Relaxed crystal structures

La11Ga20SbO48 (F222), relaxed in HSE06:
{"group": "F222", "cell": {"a": 12.619, "b": 17.852, "c": 17.899}, "sites": [["La", "4a", 0, 0, 0], ["La", "4b", 0, 0, 0.5], ["La", "4c", 0.25, 0.25, 0.25], ["La", "16k", 0.125, 0.1874, 0.0627], ["La", "16k", 0.1259, 0.0633, 0.6878], ["Ga", "8e", 0.2503, 0, 0], ["Ga", "8j", 0.5023, 0.25, 0.25], ["Ga", "16k", 0.125, 0.0624, 0.1876], ["Ga", "16k", 0.1245, 0.125, 0.3749], ["Ga", "16k", 0.1249, 0.1881, 0.5626], ["Ga", "16k", 0.1262, 0.1259, 0.875], ["Sb", "4d", 0.25, 0.25, 0.75], ["O", "16k", 0.0225, 0.085, 0.1163], ["O", "16k", 0.0234, 0.1156, 0.5846], ["O", "16k", 0.0745, 0.0666, 0.2852], ["O", "16k", 0.0746, 0.2142, 0.9338], ["O", "16k", 0.0926, 0.2241, 0.3255], ["O", "16k", 0.0996, 0.1759, 0.7759], ["O", "16k", 0.156, 0.0259, 0.4239], ["O", "16k", 0.1563, 0.076, 0.9739], ["O", "16k", 0.1751, 0.0356, 0.8166], ["O", "16k", 0.1745, 0.1836, 0.4645], ["O", "16k", 0.2273, 0.1345, 0.1656], ["O", "16k", 0.2269, 0.1669, 0.6346]]}

La12Ga20O47Se (P1), relaxed in HSE06:
{"group": "P1", "cell": {"a": 11.022, "b": 10.996, "c": 11.069, "alpha": 109.41, "beta": 109.63, "gamma": 109.41}, "sites": [["La", "1a", 0.125, 0.875, 0.75], ["La", "1a", 0.8718, 0.1115, 0.2419], ["La", "1a", 0.1215, 0.743, 0.3756], ["La", "1a", 0.8697, 0.2418, 0.6221], ["La", "1a", 0.3752, 0.6264, 0.249], ["La", "1a", 0.6242, 0.3709, 0.7504], ["La", "1a", 0.3765, 0.248, 0.1222], ["La", "1a", 0.6222, 0.7453, 0.8726], ["La", "1a", 0.7445, 0.6238, 0.3719], ["La", "1a", 0.2538, 0.3593, 0.6472], ["La", "1a", 0.2483, 0.8743, 0.1259], ["La", "1a", 0.7424, 0.1177, 0.8698], ["Ga", "1a", -0.004, -0.0087, -0.0068], ["Ga", "1a", -0.0044, -0.0073, 0.4959], ["Ga", "1a", 0.4945, -0.0041, 0.4977], ["Ga", "1a", 0.4976, 0.4976, 0.5], ["Ga", "1a", -0.0238, 0.4966, 0.5076], ["Ga", "1a", 0.4988, -0.0027, -0.0002], ["Ga", "1a", 0.5024, 0.5003, 0.004], ["Ga", "1a", -0.0018, 0.4988, -0.0055], ["Ga", "1a", 0.3741, 0.1172, 0.7485], ["Ga", "1a", 0.6222, 0.8741, 0.2492], ["Ga", "1a", 0.3742, 0.7508, 0.6261], ["Ga", "1a", 0.6163, 0.2446, 0.3757], ["Ga", "1a", 0.1203, 0.355, 0.2027], ["Ga", "1a", 0.8722, 0.6239, 0.7542], ["Ga", "1a", 0.1222, 0.2457, 0.8737], ["Ga", "1a", 0.8732, 0.7458, 0.1244], ["Ga", "1a", 0.7487, 0.3723, 0.1251], ["Ga", "1a", 0.2491, 0.625, 0.8749], ["Ga", "1a", 0.2452, 0.1235, 0.3736], ["Ga", "1a", 0.7457, 0.8696, 0.622], ["Se", "1a", 0.1186, 0.4171, 0.4197], ["O", "1a", 0.9127, 0.6175, 0.602], ["O", "1a", 0.9779, 0.2963, 0.8786], ["O", "1a", 0.016, 0.6947, 0.1167], ["O", "1a", 0.4245, 0.3161, 0.808], ["O", "1a", 0.5792, 0.6785, 0.1977], ["O", "1a", 0.5201, 0.9013, 0.8233], ["O", "1a", 0.4788, 0.096, 0.1792], ["O", "1a", 0.9696, 0.1625, 0.0789], ["O", "1a", 0.0177, 0.8179, 0.9017], ["O", "1a", 0.4359, 0.6108, 0.6226], ["O", "1a", 0.5757, 0.3976, 0.3841], ["O", "1a", 0.5154, 0.1114, 0.695], ["O", "1a", 0.4805, 0.883, 0.3019], ["O", "1a", 0.0754, 0.1897, 0.678], ["O", "1a", 0.9173, 0.798, 0.3191], ["O", "1a", 0.6772, 0.5951, 0.982], ["O", "1a", 0.3181, 0.3982, 0.012], ["O", "1a", 0.0934, 0.1105, 0.4184], ["O", "1a", 0.8973, 0.8791, 0.5772], ["O", "1a", 0.6125, 0.1939, 0.5199], ["O", "1a", 0.3788, 0.7985, 0.4781], ["O", "1a", 0.6979, 0.177, 0.0819], ["O", "1a", 0.303, 0.8214, 0.9221], ["O", "1a", 0.8803, 0.8964, 0.0784], ["O", "1a", 0.1178, 0.0968, 0.92], ["O", "1a", 0.7985, 0.3772, 0.9801], ["O", "1a", 0.1973, 0.6191, 0.0172], ["O", "1a", 0.8119, 0.2984, 0.4222], ["O", "1a", 0.188, 0.7231, 0.5972], ["O", "1a", 0.3953, 0.3197, 0.52], ["O", "1a", 0.5954, 0.6744, 0.4774], ["O", "1a", 0.6933, 0.0133, 0.6146], ["O", "1a", 0.2986, 0.9794, 0.3814], ["O", "1a", 0.677, 0.5747, 0.6987], ["O", "1a", 0.3215, 0.4117, 0.2817], ["O", "1a", 0.094, 0.4773, 0.6845], ["O", "1a", 0.893, 0.5194, 0.3224], ["O", "1a", 0.616, 0.9174, 0.0989], ["O", "1a", 0.3829, 0.0774, 0.9008], ["O", "1a", 0.7982, 0.9111, 0.8149], ["O", "1a", 0.1933, 0.0784, 0.1786], ["O", "1a", 0.8184, 0.0155, 0.3985], ["O", "1a", 0.1772, 0.9817, 0.5983], ["O", "1a", 0.4021, 0.5804, 0.8856], ["O", "1a", 0.5968, 0.4173, 0.1175], ["O", "1a", 0.8802, 0.478, 0.802], ["O", "1a", 0.1145, 0.5121, 0.1785]]}

La11InGa20O48 (F222), relaxed in HSE06:
{"group": "F222", "cell": {"a": 12.567, "b": 17.825, "c": 17.921}, "sites": [["La", "4a", 0, 0, 0], ["La", "4b", 0, 0, 0.5], ["La", "4c", 0.25, 0.25, 0.25], ["La", "16k", 0.1247, 0.1874, 0.063], ["La", "16k", 0.1266, 0.0636, 0.6875], ["In", "4d", 0.25, 0.25, 0.75], ["Ga", "8e", 0.2504, 0, 0], ["Ga", "8j", 0.5062, 0.25, 0.25], ["Ga", "16k", 0.1239, 0.1251, 0.3747], ["Ga", "16k", 0.1248, 0.0625, 0.1879], ["Ga", "16k", 0.1247, 0.1881, 0.562], ["Ga", "16k", 0.1285, 0.127, 0.875], ["O", "16k", 0.0212, 0.0858, 0.1175], ["O", "16k", 0.0232, 0.1154, 0.5843], ["O", "16k", 0.0736, 0.0671, 0.2851], ["O", "16k", 0.0744, 0.2141, 0.9341], ["O", "16k", 0.0903, 0.2244, 0.3248], ["O", "16k", 0.1091, 0.1788, 0.7752], ["O", "16k", 0.1564, 0.0256, 0.4236], ["O", "16k", 0.1561, 0.0761, 0.9742], ["O", "16k", 0.1742, 0.1837, 0.4639], ["O", "16k", 0.1751, 0.0356, 0.8164], ["O", "16k", 0.2258, 0.1674, 0.6339], ["O", "16k", 0.2276, 0.1347, 0.1659]]}

La12Ga20O47Te (P1), relaxed in HSE06:
{"group": "P1", "cell": {"a": 11.095, "b": 11.046, "c": 11.114, "alpha": 110.07, "beta": 109.23, "gamma": 109.18}, "sites": [["La", "1a", 0.125, 0.875, 0.75], ["La", "1a", 0.873, 0.1131, 0.2459], ["La", "1a", 0.1321, 0.7617, 0.3857], ["La", "1a", 0.8724, 0.2483, 0.6301], ["La", "1a", 0.3729, 0.63, 0.2512], ["La", "1a", 0.6235, 0.3732, 0.7536], ["La", "1a", 0.3726, 0.2514, 0.1242], ["La", "1a", 0.6225, 0.7466, 0.8755], ["La", "1a", 0.7392, 0.6337, 0.3677], ["La", "1a", 0.247, 0.3422, 0.6643], ["La", "1a", 0.2465, 0.877, 0.1267], ["La", "1a", 0.7471, 0.1234, 0.8771], ["Ga", "1a", -0.0033, -0.0051, -0.0025], ["Ga", "1a", -0.0094, -0.0073, 0.4982], ["Ga", "1a", 0.4984, 0.0007, 0.5011], ["Ga", "1a", 0.5016, 0.503, 0.5056], ["Ga", "1a", -0.0785, 0.4716, 0.464], ["Ga", "1a", 0.4977, -0.0017, 0.0018], ["Ga", "1a", 0.5037, 0.5046, 0.0072], ["Ga", "1a", -0.0005, 0.5041, 0.001], ["Ga", "1a", 0.3751, 0.1142, 0.7521], ["Ga", "1a", 0.622, 0.8797, 0.2524], ["Ga", "1a", 0.3926, 0.7727, 0.6334], ["Ga", "1a", 0.6006, 0.2371, 0.3751], ["Ga", "1a", 0.1203, 0.3642, 0.2148], ["Ga", "1a", 0.8732, 0.6251, 0.757], ["Ga", "1a", 0.117, 0.2466, 0.8803], ["Ga", "1a", 0.8745, 0.7491, 0.127], ["Ga", "1a", 0.7341, 0.3705, 0.1152], ["Ga", "1a", 0.2555, 0.6228, 0.8866], ["Ga", "1a", 0.2443, 0.1303, 0.378], ["Ga", "1a", 0.7484, 0.8733, 0.6276], ["Te", "1a", 0.1366, 0.4544, 0.4614], ["O", "1a", 0.9117, 0.6144, 0.6014], ["O", "1a", 0.9763, 0.3006, 0.8865], ["O", "1a", 0.0173, 0.6996, 0.1208], ["O", "1a", 0.4314, 0.3164, 0.8171], ["O", "1a", 0.5769, 0.683, 0.1996], ["O", "1a", 0.5321, 0.9114, 0.834], ["O", "1a", 0.469, 0.0943, 0.1776], ["O", "1a", 0.9719, 0.1701, 0.0902], ["O", "1a", 0.0183, 0.8194, 0.9025], ["O", "1a", 0.4541, 0.6324, 0.626], ["O", "1a", 0.5708, 0.3963, 0.3859], ["O", "1a", 0.5158, 0.111, 0.6985], ["O", "1a", 0.4822, 0.89, 0.3046], ["O", "1a", 0.0617, 0.1777, 0.681], ["O", "1a", 0.9181, 0.802, 0.3222], ["O", "1a", 0.6807, 0.5987, 0.9876], ["O", "1a", 0.3128, 0.3982, 0.0096], ["O", "1a", 0.0895, 0.1134, 0.4194], ["O", "1a", 0.8974, 0.8778, 0.58], ["O", "1a", 0.61, 0.1964, 0.5254], ["O", "1a", 0.3865, 0.8062, 0.476], ["O", "1a", 0.6943, 0.1822, 0.0851], ["O", "1a", 0.3048, 0.8165, 0.9237], ["O", "1a", 0.8799, 0.8986, 0.0806], ["O", "1a", 0.1167, 0.0995, 0.9261], ["O", "1a", 0.7941, 0.3798, 0.9796], ["O", "1a", 0.2025, 0.6264, 0.0307], ["O", "1a", 0.7915, 0.2841, 0.4132], ["O", "1a", 0.2226, 0.7744, 0.6156], ["O", "1a", 0.3928, 0.3261, 0.5263], ["O", "1a", 0.5994, 0.6789, 0.4788], ["O", "1a", 0.6974, 0.0175, 0.6213], ["O", "1a", 0.2983, 0.9857, 0.3846], ["O", "1a", 0.6795, 0.576, 0.7018], ["O", "1a", 0.3186, 0.4169, 0.2852], ["O", "1a", 0.1032, 0.4545, 0.7149], ["O", "1a", 0.8767, 0.5177, 0.3121], ["O", "1a", 0.6195, 0.9246, 0.1048], ["O", "1a", 0.3809, 0.0775, 0.9047], ["O", "1a", 0.8029, 0.9168, 0.821], ["O", "1a", 0.191, 0.0817, 0.1823], ["O", "1a", 0.8177, 0.0163, 0.4004], ["O", "1a", 0.1774, 0.9951, 0.6029], ["O", "1a", 0.4111, 0.5836, 0.8921], ["O", "1a", 0.5885, 0.4195, 0.1173], ["O", "1a", 0.8811, 0.4821, 0.8078], ["O", "1a", 0.1126, 0.5174, 0.1848]]}

La12Ga20O47S (P1), relaxed in HSE06:
{"group": "P1", "cell": {"a": 11, "b": 10.986, "c": 11.043, "alpha": 109.36, "beta": 109.58, "gamma": 109.5}, "sites": [["La", "1a", 0.125, 0.875, 0.75], ["La", "1a", 0.8718, 0.1117, 0.2417], ["La", "1a", 0.1218, 0.7428, 0.3735], ["La", "1a", 0.8724, 0.2438, 0.6214], ["La", "1a", 0.376, 0.6251, 0.2486], ["La", "1a", 0.6252, 0.3705, 0.7492], ["La", "1a", 0.3772, 0.2474, 0.1223], ["La", "1a", 0.6229, 0.7449, 0.8716], ["La", "1a", 0.7463, 0.6226, 0.3723], ["La", "1a", 0.2553, 0.3631, 0.6421], ["La", "1a", 0.2494, 0.8736, 0.1253], ["La", "1a", 0.7442, 0.1179, 0.8695], ["Ga", "1a", -0.0027, -0.0077, -0.0062], ["Ga", "1a", -0.0026, -0.0065, 0.4961], ["Ga", "1a", 0.4963, -0.0043, 0.4977], ["Ga", "1a", 0.497, 0.496, 0.4982], ["Ga", "1a", -0.0115, 0.5034, 0.5097], ["Ga", "1a", 0.4993, -0.0034, -0.0011], ["Ga", "1a", 0.5028, 0.4991, 0.0027], ["Ga", "1a", -0.0009, 0.4976, -0.0052], ["Ga", "1a", 0.3748, 0.1179, 0.748], ["Ga", "1a", 0.6232, 0.873, 0.2488], ["Ga", "1a", 0.3715, 0.7459, 0.6242], ["Ga", "1a", 0.621, 0.2462, 0.3753], ["Ga", "1a", 0.1228, 0.358, 0.2118], ["Ga", "1a", 0.8729, 0.6234, 0.7526], ["Ga", "1a", 0.1236, 0.2459, 0.8731], ["Ga", "1a", 0.8738, 0.7456, 0.1237], ["Ga", "1a", 0.7504, 0.3721, 0.1249], ["Ga", "1a", 0.2507, 0.6246, 0.8752], ["Ga", "1a", 0.2467, 0.1223, 0.373], ["Ga", "1a", 0.7467, 0.8697, 0.6216], ["S", "1a", 0.1085, 0.4037, 0.4127], ["O", "1a", 0.9147, 0.6176, 0.6011], ["O", "1a", 0.9791, 0.2967, 0.8781], ["O", "1a", 0.0171, 0.6944, 0.1161], ["O", "1a", 0.4238, 0.316, 0.8058], ["O", "1a", 0.5805, 0.6776, 0.1976], ["O", "1a", 0.5177, 0.8983, 0.8204], ["O", "1a", 0.481, 0.0961, 0.179], ["O", "1a", 0.9727, 0.1647, 0.0811], ["O", "1a", 0.0181, 0.8179, 0.9012], ["O", "1a", 0.4289, 0.6031, 0.6201], ["O", "1a", 0.5778, 0.3978, 0.3831], ["O", "1a", 0.5167, 0.1117, 0.6947], ["O", "1a", 0.4809, 0.8816, 0.3016], ["O", "1a", 0.0782, 0.1909, 0.6776], ["O", "1a", 0.9179, 0.798, 0.3186], ["O", "1a", 0.678, 0.5945, 0.9808], ["O", "1a", 0.3196, 0.3981, 0.0134], ["O", "1a", 0.0953, 0.1103, 0.4183], ["O", "1a", 0.8986, 0.8791, 0.5772], ["O", "1a", 0.6148, 0.194, 0.5187], ["O", "1a", 0.3784, 0.7969, 0.4788], ["O", "1a", 0.6984, 0.1758, 0.0803], ["O", "1a", 0.3028, 0.8205, 0.9208], ["O", "1a", 0.881, 0.8964, 0.0779], ["O", "1a", 0.1182, 0.0961, 0.9187], ["O", "1a", 0.8001, 0.3773, 0.9796], ["O", "1a", 0.1983, 0.6179, 0.0173], ["O", "1a", 0.8172, 0.3017, 0.4225], ["O", "1a", 0.1807, 0.7097, 0.5907], ["O", "1a", 0.3974, 0.3182, 0.5185], ["O", "1a", 0.5959, 0.6744, 0.478], ["O", "1a", 0.6943, 0.0132, 0.6139], ["O", "1a", 0.3, 0.9784, 0.381], ["O", "1a", 0.6773, 0.5751, 0.6976], ["O", "1a", 0.3232, 0.4124, 0.2857], ["O", "1a", 0.0973, 0.4786, 0.6834], ["O", "1a", 0.8966, 0.5195, 0.3214], ["O", "1a", 0.6155, 0.9156, 0.0974], ["O", "1a", 0.3834, 0.0771, 0.9001], ["O", "1a", 0.799, 0.9116, 0.8151], ["O", "1a", 0.1949, 0.0778, 0.1781], ["O", "1a", 0.8192, 0.0154, 0.3984], ["O", "1a", 0.1783, 0.979, 0.5974], ["O", "1a", 0.4033, 0.58, 0.8855], ["O", "1a", 0.5982, 0.4166, 0.1169], ["O", "1a", 0.8817, 0.4783, 0.8015], ["O", "1a", 0.1157, 0.5122, 0.1817]]}

La11BiGa20O48 (F222), relaxed in HSE06:
{"group": "F222", "cell": {"a": 12.638, "b": 17.868, "c": 17.897}, "sites": [["La", "4a", 0, 0, 0], ["La", "4b", 0, 0, 0.5], ["La", "4c", 0.25, 0.25, 0.25], ["La", "16k", 0.1251, 0.1875, 0.0626], ["La", "16k", 0.1256, 0.063, 0.6877], ["Bi", "4d", 0.25, 0.25, 0.75], ["Ga", "8e", 0.2502, 0, 0], ["Ga", "8j", 0.501, 0.25, 0.25], ["Ga", "16k", 0.125, 0.0624, 0.1875], ["Ga", "16k", 0.1247, 0.125, 0.3749], ["Ga", "16k", 0.1249, 0.1879, 0.5626], ["Ga", "16k", 0.1255, 0.1255, 0.875], ["O", "16k", 0.0229, 0.0847, 0.1159], ["O", "16k", 0.0234, 0.1157, 0.5847], ["O", "16k", 0.0749, 0.0664, 0.2853], ["O", "16k", 0.0748, 0.2143, 0.9337], ["O", "16k", 0.0934, 0.224, 0.3257], ["O", "16k", 0.0962, 0.1748, 0.7761], ["O", "16k", 0.156, 0.026, 0.424], ["O", "16k", 0.1562, 0.0759, 0.9739], ["O", "16k", 0.175, 0.0355, 0.8165], ["O", "16k", 0.1746, 0.1836, 0.4646], ["O", "16k", 0.2271, 0.1344, 0.1655], ["O", "16k", 0.2271, 0.1664, 0.6345]]}

La11ScGa20O48 (F222), relaxed in HSE06:
{"group": "F222", "cell": {"a": 12.561, "b": 17.808, "c": 17.883}, "sites": [["La", "4a", 0, 0, 0], ["La", "4b", 0, 0, 0.5], ["La", "4c", 0.25, 0.25, 0.25], ["La", "16k", 0.1247, 0.1875, 0.0629], ["La", "16k", 0.1262, 0.0641, 0.688], ["Sc", "4d", 0.25, 0.25, 0.75], ["Ga", "8e", 0.2505, 0, 0], ["Ga", "8j", 0.507, 0.25, 0.25], ["Ga", "16k", 0.1238, 0.125, 0.3748], ["Ga", "16k", 0.1252, 0.0624, 0.1877], ["Ga", "16k", 0.1252, 0.1885, 0.563], ["Ga", "16k", 0.1285, 0.1273, 0.8744], ["O", "16k", 0.0213, 0.0856, 0.1174], ["O", "16k", 0.0236, 0.1155, 0.5843], ["O", "16k", 0.0736, 0.067, 0.285], ["O", "16k", 0.0745, 0.2138, 0.934], ["O", "16k", 0.0899, 0.2243, 0.3249], ["O", "16k", 0.1106, 0.1795, 0.7754], ["O", "16k", 0.1562, 0.0256, 0.4234], ["O", "16k", 0.1567, 0.0762, 0.9737], ["O", "16k", 0.1745, 0.1836, 0.4646], ["O", "16k", 0.1756, 0.0356, 0.8166], ["O", "16k", 0.2254, 0.1695, 0.6366], ["O", "16k", 0.2279, 0.1348, 0.1658]]}

La11LuGa20O48 (F222), relaxed in HSE06:
{"group": "F222", "cell": {"a": 12.601, "b": 17.836, "c": 17.864}, "sites": [["La", "4a", 0, 0, 0], ["La", "4b", 0, 0, 0.5], ["La", "4c", 0.25, 0.25, 0.25], ["La", "16k", 0.1249, 0.1875, 0.0626], ["La", "16k", 0.1257, 0.0635, 0.688], ["Lu", "4d", 0.25, 0.25, 0.75], ["Ga", "8e", 0.2504, 0, 0], ["Ga", "8j", 0.5039, 0.25, 0.25], ["Ga", "16k", 0.1242, 0.125, 0.375], ["Ga", "16k", 0.1253, 0.0624, 0.1875], ["Ga", "16k", 0.1255, 0.1884, 0.5635], ["Ga", "16k", 0.1269, 0.1265, 0.8743], ["O", "16k", 0.0222, 0.0851, 0.1165], ["O", "16k", 0.0237, 0.1157, 0.5846], ["O", "16k", 0.0742, 0.0668, 0.285], ["O", "16k", 0.0747, 0.214, 0.9337], ["O", "16k", 0.0918, 0.2242, 0.3254], ["O", "16k", 0.1035, 0.1773, 0.7757], ["O", "16k", 0.156, 0.0259, 0.4237], ["O", "16k", 0.1567, 0.0761, 0.9735], ["O", "16k", 0.1747, 0.1835, 0.4651], ["O", "16k", 0.1755, 0.0356, 0.8167], ["O", "16k", 0.2261, 0.169, 0.6372], ["O", "16k", 0.2276, 0.1346, 0.1656]]}
